Relaxed surfaces of Ca2MoO4 (Pbca)

Miller indices refer to the conventional cell with roughly a = 5.6 Å, b = 5.8 Å, c = 11.8 Å. A slab's termination, or an adsorbate's site, needn't be the most stable one. Unless it was free, the lattice is the bulk crystal's, which may come from another functional.

A (010) slab (24 Ca, 12 Mo and 48 O atoms), relaxed in r2SCAN with the first 32 atoms held:
84
Lattice="5.5603 0 0 0 11.6437 0 0 0 31.5525" pbc="T T F"
O 4.445 0.366 12.74
O 1.665 5.456 12.74
O 4.445 6.188 13.161
O 1.665 11.278 13.161
Ca 2.725 1.737 14.064
Ca 5.505 4.085 14.064
O 2.316 7.753 14.179
O 5.096 9.713 14.179
Mo 0 0 14.363
Mo 2.78 5.822 14.363
O 0.465 1.931 14.548
O 3.245 3.891 14.548
Ca 0.055 7.559 14.662
Ca 2.835 9.907 14.662
O 3.896 0.366 15.566
O 1.116 5.456 15.566
O 3.896 6.188 15.987
O 1.116 11.278 15.987
Ca 0.055 1.737 16.89
Ca 2.835 4.085 16.89
O 0.465 7.753 17.004
O 3.245 9.713 17.004
Mo 2.78 0 17.189
Mo 0 5.822 17.189
O 2.316 1.931 17.374
O 5.096 3.891 17.374
Ca 2.725 7.559 17.488
Ca 5.505 9.907 17.488
O 4.445 0.366 18.391
O 1.665 5.456 18.391
O 4.445 6.188 18.813
O 1.665 11.278 18.813
O 4.5 5.987 7.671
O 1.72 11.479 7.671
Ca 2.664 1.729 8.734
Ca 5.444 4.093 8.734
Mo 2.967 5.915 8.662
O 2.345 7.739 8.688
O 5.125 9.726 8.688
Mo 0.187 11.551 8.662
O 0.369 1.945 8.915
O 3.149 3.877 8.915
Ca 0.117 7.578 8.984
Ca 2.897 9.888 8.984
O 3.958 0.311 9.926
O 1.177 5.511 9.926
O 3.873 6.158 10.412
O 1.093 11.308 10.412
Ca 0.054 1.691 11.251
Ca 2.834 4.131 11.251
O 0.455 7.773 11.358
O 3.235 9.692 11.358
Mo 0.021 5.842 11.537
Mo 2.801 11.624 11.537
O 2.355 1.948 11.645
O 5.135 3.874 11.645
Ca 2.708 7.564 11.813
Ca 5.488 9.902 11.813
Ca 2.708 1.742 19.74
Ca 5.488 4.08 19.74
O 2.355 7.77 19.908
O 5.135 9.696 19.908
Mo 0.021 0.02 20.016
Mo 2.801 5.802 20.016
O 0.455 1.951 20.194
O 3.235 3.87 20.194
Ca 0.054 7.513 20.302
Ca 2.834 9.953 20.302
O 3.873 0.336 21.141
O 1.093 5.486 21.141
O 3.958 6.132 21.626
O 1.177 11.333 21.626
Ca 0.117 1.756 22.568
Ca 2.897 4.066 22.568
O 0.368 7.767 22.638
O 3.149 9.699 22.638
Ca 2.663 7.55 22.819
Ca 5.444 9.915 22.819
Mo 2.967 0.093 22.89
O 2.345 1.917 22.865
O 5.125 3.904 22.865
Mo 0.187 5.729 22.89
O 4.5 0.165 23.881
O 1.72 5.657 23.881
